Relaxed surfaces of Ir3Pd13Sb16 (P-3m1)

Miller indices refer to the conventional cell with roughly a = 8.2 Å, c = 11.2 Å. A slab's termination, or an adsorbate's site, needn't be the most stable one. Unless it was free, the lattice is the bulk crystal's, which may come from another functional.

A (10-10) slab (Ir3Pd13Sb16), relaxed in RPBE with the first 8 atoms held:
32
Lattice="8.3576 0 0 0 11.3449 0 0 0 20.4056" pbc="T T F"
Sb 2.146 1.417 9.529
Sb 6.212 1.417 9.529
Sb 2.108 7.133 9.551
Sb 6.249 7.133 9.551
Sb 4.179 4.212 10.746
Sb 4.179 9.928 10.703
Sb 0 4.238 10.768
Sb 0 9.924 10.768
Sb 2.146 4.158 7.302
Sb 6.211 4.158 7.302
Sb 2.221 9.94 7.306
Sb 6.136 9.94 7.306
Pd 0 2.828 8.44
Pd 4.179 5.711 8.397
Pd 0 8.54 8.437
Pd 0 11.327 8.444
Ir 4.179 0.045 8.468
Ir 4.179 2.858 8.468
Pd 0 5.652 8.477
Ir 4.179 8.516 8.512
Pd 2.106 5.666 11.847
Pd 6.251 5.666 11.847
Pd 2.085 2.812 11.89
Pd 6.272 2.812 11.89
Pd 2.093 8.499 11.89
Pd 6.265 8.499 11.89
Pd 2.105 11.34 11.873
Pd 6.252 11.34 11.873
Sb 0 1.382 13.016
Sb 0 7.054 13.001
Sb 4.179 7.077 13.037
Sb 4.179 1.444 13.058

A (10-10) slab (Ir3Pd13Sb16), relaxed in RPBE with the first 16 atoms held:
32
Lattice="8.3576 0 0 0 11.3449 0 0 0 20.4056" pbc="T T F"
Sb 2.146 4.158 6.052
Sb 6.211 4.158 6.052
Sb 2.221 9.94 6.056
Sb 6.136 9.94 6.056
Pd 4.179 5.711 7.147
Ir 4.179 0.045 7.218
Pd 0 2.828 7.19
Ir 4.179 2.858 7.218
Pd 0 5.652 7.227
Pd 0 8.54 7.187
Pd 0 11.327 7.194
Ir 4.179 8.516 7.262
Sb 2.146 1.417 8.279
Sb 6.212 1.417 8.279
Sb 2.108 7.133 8.301
Sb 6.249 7.133 8.301
Sb 4.179 9.948 9.54
Sb 4.179 4.158 9.59
Sb 0 9.949 9.644
Sb 0 4.253 9.658
Pd 2.132 5.675 10.62
Pd 6.225 5.675 10.62
Pd 2.117 0.009 10.663
Pd 6.24 0.009 10.663
Pd 2.072 2.805 10.684
Pd 6.286 2.805 10.684
Pd 2.092 8.498 10.659
Pd 6.265 8.498 10.659
Sb 0 1.364 11.825
Sb 0 7.046 11.771
Sb 4.179 7.097 11.811
Sb 4.179 1.461 11.854

A (10-10) slab with H added as an adsorbate (HIr3Pd13Sb16), relaxed in RPBE with the first 16 atoms held:
33
Lattice="8.3576 0 0 0 11.3449 0 0 0 20.4056" pbc="T T F"
Sb 0 1.382 6.139
Sb 4.179 1.444 6.097
Sb 4.179 7.077 6.119
Sb 0 7.054 6.155
Pd 2.085 2.812 7.266
Pd 6.272 2.812 7.266
Pd 2.106 5.666 7.309
Pd 6.251 5.666 7.309
Pd 2.093 8.499 7.265
Pd 6.265 8.499 7.265
Pd 2.105 11.34 7.282
Pd 6.252 11.34 7.282
Sb 0 4.238 8.388
Sb 4.179 4.212 8.409
Sb 0 9.924 8.388
Sb 4.179 9.928 8.453
Sb 2.096 1.402 9.718
Sb 6.261 1.402 9.718
Sb 2.099 7.103 9.778
Sb 6.259 7.103 9.778
Pd 0 5.634 10.741
Ir 4.179 8.541 10.676
Ir 4.179 0.032 10.83
Pd 0 2.841 10.768
Ir 4.179 2.856 10.785
Pd 4.179 5.68 10.824
Pd 0 8.538 10.773
Pd 0 11.297 10.772
H 4.179 1.457 11.91
Sb 2.128 4.17 11.942
Sb 6.229 4.17 11.942
Sb 2.21 9.904 11.936
Sb 6.148 9.904 11.936

A (10-10) slab with H added as an adsorbate (HIr3Pd13Sb16), relaxed in RPBE with the first 16 atoms held:
33
Lattice="8.3576 0 0 0 11.3449 0 0 0 20.4056" pbc="T T F"
Sb 0 1.382 6.139
Sb 4.179 1.444 6.097
Sb 4.179 7.077 6.119
Sb 0 7.054 6.155
Pd 2.085 2.812 7.266
Pd 6.272 2.812 7.266
Pd 2.106 5.666 7.309
Pd 6.251 5.666 7.309
Pd 2.093 8.499 7.265
Pd 6.265 8.499 7.265
Pd 2.105 11.34 7.282
Pd 6.252 11.34 7.282
Sb 0 4.238 8.388
Sb 4.179 4.212 8.409
Sb 0 9.924 8.388
Sb 4.179 9.928 8.453
Sb 2.082 1.415 9.74
Sb 6.276 1.415 9.74
Sb 2.088 7.143 9.754
Sb 6.269 7.143 9.754
Ir 4.179 0.048 10.69
Ir 4.179 2.859 10.696
Pd 0 5.633 10.738
Pd 0 2.848 10.77
Ir 4.179 8.525 10.843
Pd 0 8.565 10.782
Pd 0 11.31 10.779
Pd 4.179 5.699 10.891
Sb 2.147 4.123 11.925
Sb 6.21 4.123 11.925
H 4.179 7.347 12.025
Sb 2.225 10.011 11.96
Sb 6.132 10.011 11.96

A (10-10) slab with S added as an adsorbate (Ir3Pd13SSb16), relaxed in RPBE with the first 16 atoms held:
33
Lattice="8.3576 0 0 0 11.3449 0 0 0 20.4056" pbc="T T F"
Sb 0 1.382 6.139
Sb 4.179 1.444 6.097
Sb 4.179 7.077 6.119
Sb 0 7.054 6.155
Pd 2.085 2.812 7.266
Pd 6.272 2.812 7.266
Pd 2.106 5.666 7.309
Pd 6.251 5.666 7.309
Pd 2.093 8.499 7.265
Pd 6.265 8.499 7.265
Pd 2.105 11.34 7.282
Pd 6.252 11.34 7.282
Sb 0 4.238 8.388
Sb 4.179 4.212 8.409
Sb 0 9.924 8.388
Sb 4.179 9.928 8.453
Sb 6.246 1.294 9.74
Sb 2.105 1.433 9.696
Sb 6.2 7.038 9.782
Sb 2.107 7.153 9.758
Pd 0.049 5.649 10.706
Ir 4.201 8.577 10.688
Pd 8.313 2.843 10.787
Ir 4.349 2.908 10.768
Pd 8.29 8.515 10.756
Pd 0.045 11.269 10.787
Pd 4.079 5.694 10.901
Ir 4.059 0.07 11.044
Sb 6.291 4.351 11.928
Sb 2.111 3.952 12.034
Sb 2.159 9.747 11.999
Sb 6.153 9.904 11.958
S 3.794 1.654 12.684

A (10-10) slab with S added as an adsorbate (Ir3Pd13SSb16), relaxed in RPBE with the first 16 atoms held:
33
Lattice="8.3576 0 0 0 11.3449 0 0 0 20.4056" pbc="T T F"
Sb 2.146 4.158 6.052
Sb 6.211 4.158 6.052
Sb 2.221 9.94 6.056
Sb 6.136 9.94 6.056
Pd 4.179 5.711 7.147
Ir 4.179 0.045 7.218
Pd 0 2.828 7.19
Ir 4.179 2.858 7.218
Pd 0 5.652 7.227
Pd 0 8.54 7.187
Pd 0 11.327 7.194
Ir 4.179 8.516 7.262
Sb 2.146 1.417 8.279
Sb 6.212 1.417 8.279
Sb 2.108 7.133 8.301
Sb 6.249 7.133 8.301
Sb 4.179 4.151 9.545
Sb 4.179 10.038 9.481
Sb 0 4.176 9.632
Sb 0 9.79 9.667
Pd 2.053 11.317 10.646
Pd 6.304 11.317 10.646
Pd 2.107 2.776 10.665
Pd 6.251 2.776 10.665
Pd 2.052 5.662 10.653
Pd 6.305 5.662 10.653
Pd 2.191 8.486 10.779
Pd 6.167 8.486 10.779
Sb 0 1.417 11.826
Sb 4.179 1.414 11.847
Sb 0 7.111 11.794
Sb 4.179 6.102 12.22
S 4.179 8.509 12.336

A (10-10) slab (Ir3Pd13Sb16), relaxed in RPBE with the first 16 atoms held:
32
Lattice="8.3576 0 0 0 11.3449 0 0 0 20.4056" pbc="T T F"
Sb 0 1.382 6.139
Sb 4.179 1.444 6.097
Sb 4.179 7.077 6.119
Sb 0 7.054 6.155
Pd 2.085 2.812 7.266
Pd 6.272 2.812 7.266
Pd 2.106 5.666 7.309
Pd 6.251 5.666 7.309
Pd 2.093 8.499 7.265
Pd 6.265 8.499 7.265
Pd 2.105 11.34 7.282
Pd 6.252 11.34 7.282
Sb 0 4.238 8.388
Sb 4.179 4.212 8.409
Sb 0 9.924 8.388
Sb 4.179 9.928 8.453
Sb 2.068 1.41 9.747
Sb 6.286 1.409 9.748
Sb 2.084 7.103 9.782
Sb 6.27 7.099 9.783
Ir 4.176 0.054 10.687
Ir 4.177 2.835 10.681
Ir 4.18 8.519 10.668
Pd 8.355 2.848 10.783
Pd -0.001 5.626 10.756
Pd 4.174 5.687 10.812
Pd 8.355 8.546 10.783
Pd 8.357 11.295 10.784
Sb 2.17 4.136 11.919
Sb 6.183 4.139 11.919
Sb 2.247 9.943 11.904
Sb 6.109 9.946 11.904
